Relaxed surfaces of HfMo2N4 (Pnnm)

Miller indices refer to the conventional cell with roughly a = 5.0 Å, b = 10.8 Å, c = 3.0 Å. A slab's termination, or an adsorbate's site, needn't be the most stable one. Unless it was free, the lattice is the bulk crystal's, which may come from another functional.

A (010) slab (4 Hf, 8 Mo and 16 N atoms), relaxed in r2SCAN:
28
Lattice="5.7803 0 0 2.7298 5.0951 0 0 0 25.6984" pbc="T T F"
Hf 2.925 0.021 7.803
N 2.889 1.68 8.865
N 4.279 4.292 8.914
N 7.101 4.3 8.865
N 5.802 1.743 9.045
Mo 2.822 3.42 10.064
Mo 1.455 0.908 10.232
Mo 4.379 0.892 10.175
Mo 5.742 3.401 10.232
N 2.905 1.776 11.374
N 7.192 4.27 11.374
N 5.767 1.722 11.549
N 4.213 4.253 11.476
Hf 4.251 2.554 12.849
Hf 2.734 5.088 12.849
N 4.269 0.825 14.149
N 2.771 3.39 14.222
N 1.35 0.772 14.325
N 5.573 3.373 14.325
Mo 2.8 1.64 15.467
Mo 5.656 1.656 15.523
Mo 7.023 4.241 15.467
Mo 4.163 4.223 15.634
N 4.234 0.804 16.654
N 1.366 0.867 16.833
N 5.665 3.342 16.833
N 2.706 3.35 16.784
Hf 7.111 2.527 17.896

A (010) slab (2 Hf, 4 Mo and 8 N atoms), relaxed in r2SCAN with the first 7 atoms held:
14
Lattice="2.9692 0 0 0 4.9594 0 0 0 24.3616" pbc="T T F"
Mo 1.485 4.203 10.109
Mo 0 1.723 10.24
N 0 3.411 11.371
N 1.485 0.858 11.512
Hf 0 0 12.849
N 1.485 4.101 14.186
N 0 1.548 14.327
Hf 1.485 2.373 7.608
N 0 3.355 8.815
N 1.485 0.903 8.937
Mo 0 3.225 15.535
Mo 1.485 0.773 15.628
N 1.485 4.07 16.619
N 0 1.672 16.705

A (110) slab (6 Hf, 12 Mo and 24 N atoms), relaxed in r2SCAN:
42
Lattice="2.9692 0 0 0 11.792 0 0 0 28.0509" pbc="T T F"
N 0 5.069 7.366
Mo 1.485 6.114 7.821
N 0 11.028 8.296
N 1.485 7.971 8.67
Mo 0 0.883 9.177
N 1.485 2.471 9.259
Hf 1.485 10.007 9.399
Hf 0 4.039 9.525
N 1.485 5.651 9.817
Mo 0 7.213 10.008
N 1.485 0.17 10.425
N 0 9.168 10.823
Mo 1.485 1.98 11.388
N 0 3.465 11.526
N 0 6.94 12.007
Mo 1.485 8.418 12.172
N 0 1.223 12.705
N 1.485 10.152 13.237
Mo 0 3.173 13.563
N 1.485 4.684 13.811
Hf 1.485 0.361 14.025
Hf 0 6.257 14.025
N 1.485 7.831 14.24
Mo 0 9.342 14.488
N 1.485 2.362 14.814
N 0 11.291 15.346
Mo 1.485 4.096 15.879
N 0 5.574 16.044
N 0 9.05 16.525
Mo 1.485 10.535 16.663
N 0 3.347 17.228
N 1.485 0.552 17.626
Mo 0 5.302 18.042
N 1.485 6.864 18.234
Hf 0 8.476 18.526
Hf 1.485 2.508 18.652
N 1.485 10.044 18.792
Mo 0 11.631 18.873
N 1.485 4.544 19.381
N 0 1.487 19.755
Mo 1.485 6.4 20.23
N 0 7.446 20.685

A (100) slab (6 Hf, 12 Mo and 24 N atoms), relaxed in r2SCAN:
42
Lattice="2.9692 0 0 0 10.6984 0 0 0 30.4946" pbc="T T F"
N 0 1.73 7.509
Mo 1.485 2.52 8.344
N 1.485 9.264 8.356
Hf 0 10.582 9.005
N 1.485 3.855 9.878
Mo 1.485 8.106 9.861
N 1.485 1.276 9.953
N 0 6.732 10.594
N 0 9.302 10.671
Mo 0 2.599 10.775
Hf 1.485 5.356 11.427
N 0 4.028 12.348
Mo 0 8.08 12.309
N 0 1.488 12.468
N 1.485 6.812 13.05
Mo 1.485 2.755 13.242
N 1.485 9.349 13.173
Hf 0 0 14.009
Mo 1.485 7.948 14.766
N 1.485 1.336 14.859
N 1.485 3.865 14.939
N 0 6.686 15.636
N 0 9.214 15.556
Mo 0 2.598 15.729
Hf 1.485 5.349 16.485
N 0 4 17.322
Mo 0 8.105 17.253
N 0 1.463 17.444
N 1.485 6.838 18.027
N 1.485 9.377 18.146
Mo 1.485 2.731 18.186
Hf 0 0.006 19.068
Mo 1.485 7.948 19.72
N 1.485 3.953 19.823
N 1.485 1.383 19.901
N 0 6.625 20.541
Mo 0 2.756 20.634
N 0 9.205 20.617
Hf 1.485 5.233 21.49
N 0 3.914 22.139
Mo 0 7.869 22.15
N 1.485 7.08 22.985

A (121) slab (10 Hf, 20 Mo and 40 N atoms), relaxed in r2SCAN:
70
Lattice="5.7803 0 0 -2.7298 11.8497 0 0 0 26.9068" pbc="T T F"
N -1.558 6.896 7.565
N -1.545 10.599 8.063
Mo 2.863 5.787 8.593
Mo -0.195 5.858 8.645
N 1.284 4.338 8.655
N 4.248 4.319 8.802
Hf -1.451 8.723 8.806
Hf 0 2.657 8.888
N 4.177 1.05 9.032
N 1.186 1.049 9.084
Mo -0.178 11.485 9.25
Mo 2.787 11.403 9.251
N 1.348 6.552 9.789
N 4.244 6.629 9.994
N 2.777 9.42 10.114
N -0.161 9.571 10.151
Mo 1.297 4.645 10.788
N -0.183 3.116 10.933
Mo 4.182 4.72 10.878
Hf 4.053 1.566 11.097
N 2.737 3.238 11.084
Hf 2.745 7.496 11.136
N 2.69 11.72 11.244
N -0.133 11.836 11.325
Mo 1.257 10.207 11.45
Mo -1.635 10.317 11.525
N -0.135 5.355 12.128
N 2.69 5.529 12.144
N 1.23 8.328 12.48
N -1.726 8.48 12.508
Mo -0.207 3.498 13.081
Mo 2.673 3.629 13.145
N 4.064 2.012 13.271
N 1.238 2.117 13.386
Hf 2.569 0.448 13.453
Hf 1.205 6.373 13.453
N 1.171 10.628 13.521
N -1.655 10.734 13.635
Mo -0.264 9.116 13.762
Mo 2.616 9.248 13.826
N 4.135 4.266 14.398
N 1.179 4.417 14.427
N -0.281 7.216 14.763
N 2.544 7.391 14.779
Mo 4.044 2.428 15.382
Mo 1.152 2.539 15.456
N 2.542 0.909 15.582
N 5.499 1.025 15.663
Hf -0.336 5.249 15.771
N -0.328 9.507 15.823
Hf -1.644 11.18 15.81
Mo -1.773 8.026 16.029
N 2.592 9.63 15.974
Mo 1.112 8.101 16.119
N 2.57 3.174 16.756
N -0.368 3.325 16.793
N 3.946 6.117 16.913
N 1.061 6.194 17.118
Mo 2.587 1.26 17.657
Mo 5.402 1.343 17.656
N 1.223 11.696 17.823
N -1.768 11.696 17.875
Hf 2.409 10.088 18.019
Hf 3.86 4.022 18.1
N -1.839 8.427 18.104
Mo 2.604 6.888 18.262
Mo -0.453 6.958 18.314
N 1.125 8.408 18.252
N 3.954 2.147 18.844
N 3.967 5.849 19.342
